Relaxed point defects in Ni3Be4Pt2 (I4/mmm)

Each is one defect in a periodic cell, named by the atoms that it adds and removes. Nearby atoms may have rearranged, and its site needn't be the most stable one. Unless it was free, the lattice is the bulk crystal's, which may come from another functional.

One Pt vacancy (Be48Ni36Pt23), relaxed in r2SCAN:
107
Lattice="5.3762 8.0643 0 5.3762 -8.0643 0 -1.3441 4.0322 -12.6052" pbc="T T T"
Ni 4.031 -1.344 -12.601
Ni 1.348 1.34 -12.6
Ni 4.032 1.346 -12.594
Ni 6.718 1.34 -12.599
Ni 1.341 4.034 -12.603
Ni 4.033 4.034 -12.595
Ni 6.721 4.031 -12.603
Ni 1.345 6.724 -12.6
Ni 4.032 6.718 -12.594
Ni 6.72 6.724 -12.6
Ni 4.032 9.407 -12.6
Be 0.004 2.682 -11.356
Be 8.062 2.684 -11.357
Be 0.002 5.382 -11.356
Be 8.062 5.378 -11.357
Be 2.693 -0.004 -11.325
Be 5.373 -0.003 -11.325
Be 2.68 2.697 -11.331
Be 5.384 2.694 -11.331
Be 2.68 5.37 -11.33
Be 5.386 5.371 -11.33
Be 2.692 8.067 -11.325
Be 5.373 8.068 -11.326
Ni 4.033 -4.033 -10.159
Ni 4.032 -1.375 -10.086
Ni 1.343 1.348 -10.097
Ni 4.032 1.348 -10.092
Ni 6.724 1.348 -10.097
Ni 1.311 4.033 -10.09
Ni 4.034 4.033 -10.094
Ni 6.755 4.032 -10.09
Ni 1.342 6.716 -10.097
Ni 4.033 6.717 -10.092
Ni 6.725 6.717 -10.097
Ni 4.032 9.439 -10.087
Be 5.307 -2.75 -8.78
Be 2.703 -0.013 -8.796
Be 5.364 -0.014 -8.797
Be -0.067 2.749 -8.78
Be 2.667 2.714 -8.788
Be 5.399 2.713 -8.787
Be 8.135 2.752 -8.778
Be 8.136 5.312 -8.779
Be 2.665 5.352 -8.787
Be 5.4 5.353 -8.788
Be 2.701 8.079 -8.797
Be 5.364 8.08 -8.797
Pt 4.034 -1.433 -7.394
Pt 6.706 -1.352 -7.429
Pt 4.035 1.342 -7.425
Pt 1.332 1.356 -7.43
Pt 6.738 1.356 -7.429
Pt 1.229 4.033 -7.406
Pt 4.034 4.034 -7.42
Pt 6.839 4.034 -7.405
Pt 4.034 6.725 -7.426
Pt 6.738 6.711 -7.431
Pt 4.034 9.499 -7.395
Pt 5.371 -5.374 -5.203
Pt 2.69 -2.692 -5.201
Pt 5.371 -2.691 -5.198
Pt 2.685 -0.001 -5.19
Pt 5.375 -0.001 -5.187
Pt 8.059 -0.002 -5.189
Pt 2.684 2.689 -5.19
Pt 5.376 2.687 -5.187
Pt 8.065 2.689 -5.199
Pt 2.684 5.375 -5.188
Pt 5.377 5.373 -5.189
Pt 5.376 8.062 -5.198
Be 4.033 -4.033 -3.823
Be 6.718 -4.033 -3.8
Be 1.352 -1.352 -3.806
Be 6.71 -1.353 -3.802
Be 4.032 -1.338 -3.799
Be 4.031 1.344 -3.802
Be 9.407 1.337 -3.805
Be 1.336 1.352 -3.807
Be 6.726 1.351 -3.802
Be 4.032 4.032 -3.8
Be 6.719 4.032 -3.8
Be 4.031 6.719 -3.805
Ni 5.371 -5.374 -2.504
Ni 2.694 -2.693 -2.502
Ni 5.371 -2.691 -2.498
Ni 8.06 -2.689 -2.497
Ni 2.686 0 -2.5
Ni 5.377 0.001 -2.495
Ni 8.061 -0.001 -2.5
Ni 2.686 2.689 -2.497
Ni 5.378 2.687 -2.494
Ni 8.067 2.692 -2.502
Ni 5.378 5.376 -2.499
Ni 5.378 8.064 -2.519
Be 4.035 -4.033 -1.257
Be 6.715 -4.032 -1.259
Be 1.35 -1.352 -1.268
Be 4.032 -1.342 -1.258
Be 6.715 -1.347 -1.259
Be 9.406 -1.347 -1.268
Be 4.032 1.344 -1.259
Be 6.724 1.347 -1.258
Be 9.406 1.346 -1.268
Be 1.342 1.351 -1.269
Be 4.034 4.032 -1.26
Be 6.72 4.032 -1.259
Ni 5.378 8.062 -0.04
